Relaxed structures from a DFT study of the reaction Bi (adatom) + As (top layer) → Bi (top layer) + As (adatom) (an adatom's exchange into the top layer) on clean InAs(110)

They can include metastable forms and reference structures, such as a clean host or a free molecule. Learned potentials proposed many of the starting structures, and made any amorphous part.

A slab (As30BiH12In30, net moment 1 μB), relaxed in r2SCAN+rVV10 with the first 24 atoms held:
73
Lattice="12.9031 0 0 0 12.1652 0 0 0 25" pbc="T T F"
H 0 1.01 6
H 4.301 1.01 6
H 8.602 1.01 6
H 0 7.093 6
H 4.301 7.093 6
H 8.602 7.093 6
H 2.151 3.679 6.18
H 6.452 3.679 6.18
H 10.753 3.679 6.18
H 2.151 9.761 6.18
H 6.452 9.761 6.18
H 10.753 9.761 6.18
In 0 0 7.429
In 4.301 0 7.429
In 8.602 0 7.429
As 2.151 4.562 7.429
As 6.452 4.562 7.429
As 10.753 4.562 7.429
In 0 6.083 7.429
In 4.301 6.083 7.429
In 8.602 6.083 7.429
As 2.151 10.645 7.429
As 6.452 10.645 7.429
As 10.753 10.645 7.429
In 2.151 2.936 9.512
In 6.46 2.952 9.541
In 10.744 2.952 9.541
In 2.151 9.025 9.532
In 6.462 9.036 9.541
In 10.742 9.036 9.541
As 4.309 1.423 9.603
As 8.602 1.409 9.623
As 12.896 1.423 9.603
As 4.311 7.519 9.601
As 8.602 7.506 9.608
As 12.894 7.52 9.601
As 2.151 4.51 11.639
As 6.472 4.46 11.728
As 10.734 4.46 11.728
In 4.331 6.001 11.727
In 12.875 6.001 11.726
As 2.151 10.499 11.721
In 4.328 12.001 11.687
In 8.602 12.016 11.738
In 12.878 12.001 11.686
In 8.603 6.031 11.768
As 6.46 10.464 11.765
As 10.744 10.466 11.764
In 2.151 2.891 13.703
As 4.309 1.395 13.776
As 12.897 1.394 13.777
As 8.603 1.41 13.866
In 6.446 2.919 13.9
In 10.761 2.92 13.901
As 0.021 7.502 13.921
As 4.281 7.499 13.923
As 8.604 7.576 13.943
In 2.152 9.112 13.993
In 6.41 9.106 14.089
In 10.797 9.11 14.088
In 8.602 5.527 15.545
In 4.429 5.474 15.559
In 12.773 5.479 15.557
In 8.603 11.66 15.653
In 0.096 11.926 15.844
In 4.206 11.922 15.838
As 2.148 4.19 16.064
As 6.508 4.14 16.283
As 10.698 4.141 16.283
As 2.151 10.318 16.316
As 6.384 10.482 16.358
As 10.822 10.483 16.36
Bi 2.147 1.643 17.29

A slab (As30BiH12In30, net moment 1 μB), relaxed in r2SCAN+rVV10 with the first 24 atoms held:
73
Lattice="12.9031 0 0 0 12.1652 0 0 0 25" pbc="T T F"
H 0 1.01 6
H 4.301 1.01 6
H 8.602 1.01 6
H 0 7.093 6
H 4.301 7.093 6
H 8.602 7.093 6
H 2.151 3.679 6.18
H 6.452 3.679 6.18
H 10.753 3.679 6.18
H 2.151 9.761 6.18
H 6.452 9.761 6.18
H 10.753 9.761 6.18
In 0 0 7.429
In 4.301 0 7.429
In 8.602 0 7.429
As 2.151 4.562 7.429
As 6.452 4.562 7.429
As 10.753 4.562 7.429
In 0 6.083 7.429
In 4.301 6.083 7.429
In 8.602 6.083 7.429
As 2.151 10.645 7.429
As 6.452 10.645 7.429
As 10.753 10.645 7.429
In 2.153 2.943 9.533
In 6.46 2.954 9.542
In 10.745 2.95 9.539
In 2.153 9.019 9.511
In 6.458 9.036 9.542
In 10.745 9.034 9.541
As 4.311 1.435 9.602
As 8.601 1.426 9.605
As 12.898 1.435 9.603
As 4.309 7.505 9.604
As 8.601 7.492 9.622
As 12.898 7.508 9.602
As 2.152 10.591 11.64
As 2.151 4.42 11.722
In 4.326 5.921 11.69
In 8.605 5.93 11.732
In 12.876 5.92 11.683
As 6.473 10.546 11.726
As 10.735 10.544 11.728
In 4.329 12.083 11.729
In 12.877 12.083 11.728
As 6.46 4.383 11.763
As 10.746 4.38 11.761
In 8.605 12.116 11.765
In 2.149 8.972 13.705
As 4.309 7.48 13.779
As 12.895 7.478 13.773
As 0.021 1.419 13.923
As 4.279 1.421 13.922
As 8.603 1.495 13.94
As 8.602 7.491 13.861
In 6.447 9.005 13.897
In 10.757 9.002 13.899
In 2.15 3.033 13.993
In 6.41 3.027 14.087
In 10.794 3.025 14.087
In 8.605 11.61 15.539
In 8.607 5.578 15.646
In 4.434 11.562 15.555
In 12.778 11.56 15.558
In 0.097 5.846 15.839
In 4.216 5.837 15.837
As 2.154 10.274 16.062
As 2.153 4.24 16.312
As 6.51 10.223 16.28
As 10.698 10.225 16.28
As 6.391 4.397 16.359
As 10.825 4.401 16.356
Bi 2.155 7.722 17.288

A slab (As30BiH12In30, net moment 1 μB), relaxed in r2SCAN+rVV10 with the first 24 atoms held:
73
Lattice="12.9031 0 0 0 12.1652 0 0 0 25" pbc="T T F"
H 0 1.01 6
H 4.301 1.01 6
H 8.602 1.01 6
H 0 7.093 6
H 4.301 7.093 6
H 8.602 7.093 6
H 2.151 3.679 6.18
H 6.452 3.679 6.18
H 10.753 3.679 6.18
H 2.151 9.761 6.18
H 6.452 9.761 6.18
H 10.753 9.761 6.18
In 0 0 7.429
In 4.301 0 7.429
In 8.602 0 7.429
As 2.151 4.562 7.429
As 6.452 4.562 7.429
As 10.753 4.562 7.429
In 0 6.083 7.429
In 4.301 6.083 7.429
In 8.602 6.083 7.429
As 2.151 10.645 7.429
As 6.452 10.645 7.429
As 10.753 10.645 7.429
In 2.154 2.939 9.53
In 10.749 2.936 9.527
In 6.445 2.951 9.539
In 6.446 9.045 9.544
In 10.747 9.03 9.527
As 0.004 1.418 9.611
As 4.302 1.415 9.617
As 8.593 1.425 9.602
As 0.004 7.528 9.585
As 4.304 7.51 9.608
As 8.594 7.514 9.603
In 2.162 9.045 9.554
As 6.456 4.421 11.74
As 10.734 4.433 11.703
As 2.141 4.463 11.696
In 4.319 5.964 11.719
In 8.59 5.973 11.714
In 12.875 5.958 11.664
As 6.452 10.516 11.747
As 10.749 10.527 11.702
In 0.014 12.027 11.717
In 8.6 12.058 11.719
As 2.174 10.502 11.773
In 4.308 12.069 11.762
As 12.889 7.498 13.777
As 8.625 1.444 13.86
As 12.881 1.414 13.853
As 4.261 1.502 13.88
In 2.056 3.036 13.925
In 10.776 2.991 13.936
As 4.309 7.481 13.876
As 8.621 7.516 13.859
In 10.765 9.061 13.917
In 6.47 2.961 13.984
In 2.136 9.011 14.006
In 6.448 9.037 13.976
In 8.606 11.617 15.528
In 8.737 5.549 15.556
In 4.544 5.553 15.608
In 4.366 11.724 15.61
In 12.822 11.676 15.632
In 12.77 5.894 15.829
As 6.643 4.232 16.326
As 10.851 4.218 16.288
As 10.713 10.302 16.261
As 6.474 10.354 16.276
As 2.57 3.992 16.365
Bi 2.159 10.236 16.66
As 1.959 6.151 17.313
